Relaxed surfaces of Lu2CrO6 (P212121)

Miller indices refer to the conventional cell with roughly a = 5.0 Å, b = 8.7 Å, c = 9.6 Å. A slab's termination, or an adsorbate's site, needn't be the most stable one. Unless it was free, the lattice is the bulk crystal's, which may come from another functional.

A (011) slab with H added as an adsorbate (8 Cr, 1 H, 16 Lu and 48 O atoms, net moment 1 μB), relaxed in r2SCAN with the first 19 atoms held:
73
Lattice="5.0994 0 0 0 12.8939 0 0 0 29.7931" pbc="T T F"
O 3.445 1.502 5.667
O 2.123 3.519 6.781
Cr 2.838 2.057 7.007
O 1.763 0.854 7.628
O 0.266 10.825 7.924
O 4.057 2.36 8.097
Lu 2.242 11.693 8.164
Lu 2.66 4.692 8.666
O 3.281 9.775 8.947
O 3.794 6.405 9.148
O 3.904 12.374 9.282
O 1.256 5.969 9.364
Cr 4.712 10.542 9.482
Lu 0.257 1.183 9.55
O 1.675 2.906 9.591
Lu 2.362 7.773 9.867
O 1.291 12.1 9.928
O 0.709 9.382 10.028
O 3.495 4.181 10.652
Lu 4.908 5.957 10.946
O 3.865 1.637 10.996
Cr 2.271 3.153 11.238
O 4.226 10.854 11.186
Lu 2.849 12.658 11.343
O 1.36 1.445 11.53
O 3.776 7.887 11.511
O 0.987 4.101 11.758
O 1.306 7.355 11.764
Lu 0.177 9.22 12.35
O 3.447 5.826 12.802
Lu 4.936 2.163 12.943
O 2.879 2.962 12.889
O 1.589 11.768 13.106
O 4.197 0.012 13.151
Cr 2.848 7.41 13.196
O 2.217 9.164 13.247
O 4.183 7.935 14.143
Cr 0.314 12.214 14.099
O 1.7 6.749 14.233
O 4.79 10.545 14.158
O 0.381 3.793 14.297
Lu 2.406 4.563 14.372
O 0.902 0.951 14.505
Lu 2.763 10.389 15.028
O 3.496 2.728 15.379
O 3.922 12.375 15.722
O 3.908 5.322 15.824
O 1.303 11.786 15.758
Cr 4.844 3.717 15.993
Lu 0.304 7.053 15.982
Lu 2.373 0.93 16.12
O 1.745 8.791 16.142
O 1.265 5.127 16.316
O 0.934 2.659 16.645
O 3.365 10.229 17.282
O 3.88 7.515 17.463
Lu 5.076 11.825 17.461
O 3.98 3.629 17.781
Lu 2.8 5.479 17.773
Cr 2.281 9.052 17.872
O 1.394 0.502 18.025
O 1.404 7.27 18.025
O 0.832 9.838 18.402
O 3.943 0.583 18.496
H 2.962 0.517 18.599
Lu 0.24 2.269 18.595
Lu 4.918 7.887 19.265
O 1.253 4.246 19.383
O 2.946 8.842 19.415
O 4.091 5.807 19.637
Cr 0.344 5.201 20.454
O 1.076 6.604 20.851
O 5.012 4.322 21.69

A (011) slab with H added as an adsorbate (8 Cr, 1 H, 16 Lu and 48 O atoms, net moment 1 μB), relaxed in r2SCAN with the first 19 atoms held:
73
Lattice="5.0994 0 0 0 12.8939 0 0 0 29.7931" pbc="T T F"
O 3.445 1.502 5.667
O 2.123 3.519 6.781
Cr 2.838 2.057 7.007
O 1.763 0.854 7.628
O 0.266 10.825 7.924
O 4.057 2.36 8.097
Lu 2.242 11.693 8.164
Lu 2.66 4.692 8.666
O 3.281 9.775 8.947
O 3.794 6.405 9.148
O 3.904 12.374 9.282
O 1.256 5.969 9.364
Cr 4.712 10.542 9.482
Lu 0.257 1.183 9.55
O 1.675 2.906 9.591
Lu 2.362 7.773 9.867
O 1.291 12.1 9.928
O 0.709 9.382 10.028
O 3.495 4.181 10.652
Lu 4.919 5.956 10.948
O 3.854 1.657 10.985
Cr 2.279 3.144 11.229
O 4.221 10.851 11.186
Lu 2.837 12.66 11.357
O 1.359 1.447 11.53
O 3.797 7.883 11.495
O 0.97 4.068 11.776
O 1.326 7.342 11.771
Lu 0.192 9.232 12.364
O 3.49 5.813 12.789
Lu 4.96 2.234 12.942
O 2.9 2.964 12.886
O 4.309 0.04 13.039
Cr 2.883 7.413 13.177
O 2.258 9.14 13.225
O 1.705 11.781 13.23
O 4.248 7.928 14.092
Cr 0.32 12.326 14.125
O 4.864 10.554 14.159
O 1.775 6.725 14.252
O 0.5 3.783 14.412
Lu 2.567 4.539 14.409
O 0.954 1.011 14.472
Lu 2.748 10.525 14.912
O 3.61 2.769 15.363
O 3.986 12.421 15.489
O 3.98 5.429 15.806
Lu 0.331 7.074 15.899
O 1.375 11.936 15.886
Lu 2.538 1.081 16.126
Cr 5.059 3.804 16.115
O 1.74 8.872 16.085
O 1.338 5.077 16.359
O 0.948 2.455 16.838
O 3.334 10.35 17.24
O 3.881 7.679 17.344
Lu 4.972 11.872 17.382
O 4.156 3.82 17.692
Lu 2.891 5.634 17.753
Cr 2.258 9.154 17.763
O 3.662 0.676 17.962
O 1.397 7.324 17.961
O 0.807 9.923 18.301
H 2.089 0.237 18.722
O 1.111 0.251 18.704
Lu 5.015 2.092 18.669
Lu 4.87 8.054 19.101
O 1.558 4.548 19.267
O 2.867 8.877 19.344
O 4.342 5.993 19.613
Cr 0.299 4.804 20.298
O 4.665 3.34 20.503
O 0.833 5.375 21.663

A (011) slab with H added as an adsorbate (8 Cr, 1 H, 16 Lu and 48 O atoms, net moment 1 μB), relaxed in r2SCAN with the first 19 atoms held:
73
Lattice="5.0994 0 0 0 12.8939 0 0 0 29.7931" pbc="T T F"
O 3.445 1.502 5.667
O 2.123 3.519 6.781
Cr 2.838 2.057 7.007
O 1.763 0.854 7.628
O 0.266 10.825 7.924
O 4.057 2.36 8.097
Lu 2.242 11.693 8.164
Lu 2.66 4.692 8.666
O 3.281 9.775 8.947
O 3.794 6.405 9.148
O 3.904 12.374 9.282
O 1.256 5.969 9.364
Cr 4.712 10.542 9.482
Lu 0.257 1.183 9.55
O 1.675 2.906 9.591
Lu 2.362 7.773 9.867
O 1.291 12.1 9.928
O 0.709 9.382 10.028
O 3.495 4.181 10.652
Lu 4.913 5.956 10.946
O 3.855 1.654 10.984
Cr 2.28 3.144 11.233
O 4.222 10.852 11.186
Lu 2.843 12.66 11.349
O 1.361 1.444 11.529
O 3.786 7.883 11.497
O 0.98 4.08 11.766
O 1.313 7.348 11.767
Lu 0.173 9.226 12.362
O 3.454 5.822 12.79
Lu 4.956 2.209 12.934
O 2.891 2.961 12.894
O 4.29 0.032 13.055
Cr 2.857 7.411 13.179
O 2.235 9.16 13.218
O 1.683 11.795 13.213
O 4.209 7.934 14.105
Cr 0.32 12.296 14.116
O 1.73 6.751 14.241
O 4.83 10.566 14.162
O 0.42 3.793 14.347
Lu 2.462 4.557 14.392
O 0.904 0.998 14.526
Lu 2.724 10.49 14.939
O 3.516 2.762 15.421
O 3.903 12.416 15.53
O 3.933 5.366 15.804
Lu 0.289 7.041 15.926
O 1.308 11.889 15.853
Cr 4.924 3.728 16.057
O 1.675 8.857 16.106
Lu 2.458 1.002 16.218
O 1.285 5.118 16.327
O 0.892 2.595 16.771
O 3.287 10.322 17.236
O 3.838 7.61 17.367
Lu 4.923 11.863 17.379
O 4.017 3.784 17.77
Lu 2.817 5.565 17.764
Cr 2.184 9.144 17.791
O 3.729 0.686 18.016
O 1.362 7.341 18.008
O 0.75 9.932 18.33
O 1.214 0.394 18.395
H 2.169 0.327 18.615
Lu 5.004 2.203 18.695
Lu 4.797 8.02 19.119
O 1.425 4.468 19.25
O 2.833 8.912 19.359
O 4.269 5.991 19.701
Cr 0.224 4.785 20.342
O 4.589 3.326 20.59
O 0.844 5.349 21.672

A (011) slab (8 Cr, 16 Lu and 48 O atoms), relaxed in r2SCAN with the first 19 atoms held:
72
Lattice="5.0994 0 0 0 12.8939 0 0 0 29.7931" pbc="T T F"
O 3.445 1.502 5.667
O 2.123 3.519 6.781
Cr 2.838 2.057 7.007
O 1.763 0.854 7.628
O 0.266 10.825 7.924
O 4.057 2.36 8.097
Lu 2.242 11.693 8.164
Lu 2.66 4.692 8.666
O 3.281 9.775 8.947
O 3.794 6.405 9.148
O 3.904 12.374 9.282
O 1.256 5.969 9.364
Cr 4.712 10.542 9.482
Lu 0.257 1.183 9.55
O 1.675 2.906 9.591
Lu 2.362 7.773 9.867
O 1.291 12.1 9.928
O 0.709 9.382 10.028
O 3.495 4.181 10.652
Lu 4.914 5.956 10.948
O 3.854 1.665 10.994
Cr 2.295 3.13 11.236
O 4.216 10.854 11.177
Lu 2.843 12.651 11.364
O 1.369 1.443 11.529
O 3.779 7.892 11.495
O 1.301 7.352 11.745
O 0.997 4.07 11.784
Lu 0.173 9.234 12.339
O 3.434 5.832 12.766
Lu 4.964 2.19 12.929
O 2.905 2.978 12.93
O 4.257 0.048 13.072
Cr 2.857 7.435 13.171
O 2.227 9.153 13.203
O 1.651 11.775 13.183
O 4.201 7.93 14.106
O 4.777 10.551 14.085
Cr 0.307 12.268 14.116
O 1.707 6.761 14.213
O 0.354 3.83 14.357
Lu 2.414 4.619 14.356
O 0.883 0.978 14.521
Lu 2.722 10.468 14.948
O 3.544 2.741 15.505
O 3.85 12.353 15.541
O 3.917 5.368 15.756
O 1.229 11.812 15.793
Lu 0.293 7.053 15.922
Cr 4.842 3.681 16.05
O 1.666 8.85 16.11
Lu 2.362 0.854 16.338
O 1.303 5.146 16.292
O 0.944 2.629 16.635
O 3.259 10.322 17.259
O 3.843 7.599 17.36
Lu 4.911 11.932 17.42
O 4.225 3.905 17.696
Lu 2.805 5.625 17.736
Cr 2.161 9.162 17.806
O 3.804 0.842 17.923
O 1.356 7.33 18.006
O 1.243 0.404 18.139
O 0.732 9.931 18.341
Lu 0.11 2.119 18.619
Lu 4.791 8.008 19.123
O 1.508 4.451 19.19
O 2.817 8.88 19.363
O 4.313 5.957 19.664
Cr 0.29 4.753 20.282
O 4.675 3.29 20.506
O 0.899 5.303 21.622
